Computed properties of Ba2SbBr (R-3m)

Ba2SbBr was derived from Sr2SbBr (R-3m; itself a constructed crystal) by replacing Sr by Ba.

The geometry is from r2SCAN (VASP, 520 eV cutoff) under symmetry constraints. Single-point runs followed with the hybrid HSE06 (VASP).

Computing times, on virtual CPUs of a shared Intel Xeon server
Method | k-points | One run
r2SCAN (VASP) | 7×7×7 | not given
GLLB-SC (GPAW) | 7×7×7 | 5.7 min on 2 CPUs
mBEEF (VASP) | 7×7×7 | not given
PBE0 (VASP) | 4×4×4 | not given
HSE06 (VASP) | 4×4×4 | not given
One run is the wall time to compute the 4-atom cell from scratch, at fixed geometry with those k-points, plus any analysis of its bands, orbitals and charges, which differs between methods.

Spin-orbit coupling is left out of the properties listed below, though the crystal holds Sb. The formation energy's elemental references include the Br2 molecule. For the thermal conductivity, force constants were fitted to randomly displaced supercells, with k-meshes of their own, for the phonons' Boltzmann equation with three-phonon, four-phonon and isotope scattering. The crystal is perfect, ordered and at its 0 K volume, and conduction and scattering by electrons are left out. With r2SCAN or PBEsol, half of about 90 measured crystals came within a fifth and nine in ten within a factor of 2, not counting the softest and most anharmonic, for which no value is given. Heat that tunnels between modes is added, by Wigner's formula. Where no program gave Born charges under r2SCAN, PBEsol's were used, which in eleven tests changed a value by up to 4%. Where vibrations are sensitive to thermal motion, as here, PBEsol has typically come out a sixth too low. A learned potential lacks long-range dipole forces, and is typically 10 to 25% from DFT.

data_Ba2SbBr
_symmetry_space_group_name_H-M 'R-3m'
_symmetry_Int_Tables_number 166
_cell_length_a 5.025
_cell_length_b 5.025
_cell_length_c 23.455
_cell_angle_alpha 90
_cell_angle_beta 90
_cell_angle_gamma 120
loop_
_atom_site_label
_atom_site_fract_x
_atom_site_fract_y
_atom_site_fract_z
Br1 0 0 0.5
Ba1 0 0 0.2558
Sb1 0 0 0

Property | r2SCAN | HSE06
Band gap (eV) | 1.23 | 1.55
Formation energy (eV/atom) | −1.847 | n/a
Volume per atom (Å³) | 42.74 | n/a
Mean lattice thermal conductivity at 300 K (W/(m K)) | 1.180 | n/a

In r2SCAN the gap is indirect; the valence edge is mainly Sb p; the conduction edge is mainly Ba d. GLLB-SC in the program GPAW disagrees on the band gap, giving 2.39 eV. PBE0 typically makes a semiconductor's gap 0.5 eV too wide. The hybrid PBE0 in the program VASP disagrees on the band gap, giving 2.19 eV.

At 0 K, r2SCAN finds no imaginary vibration at the zone centre.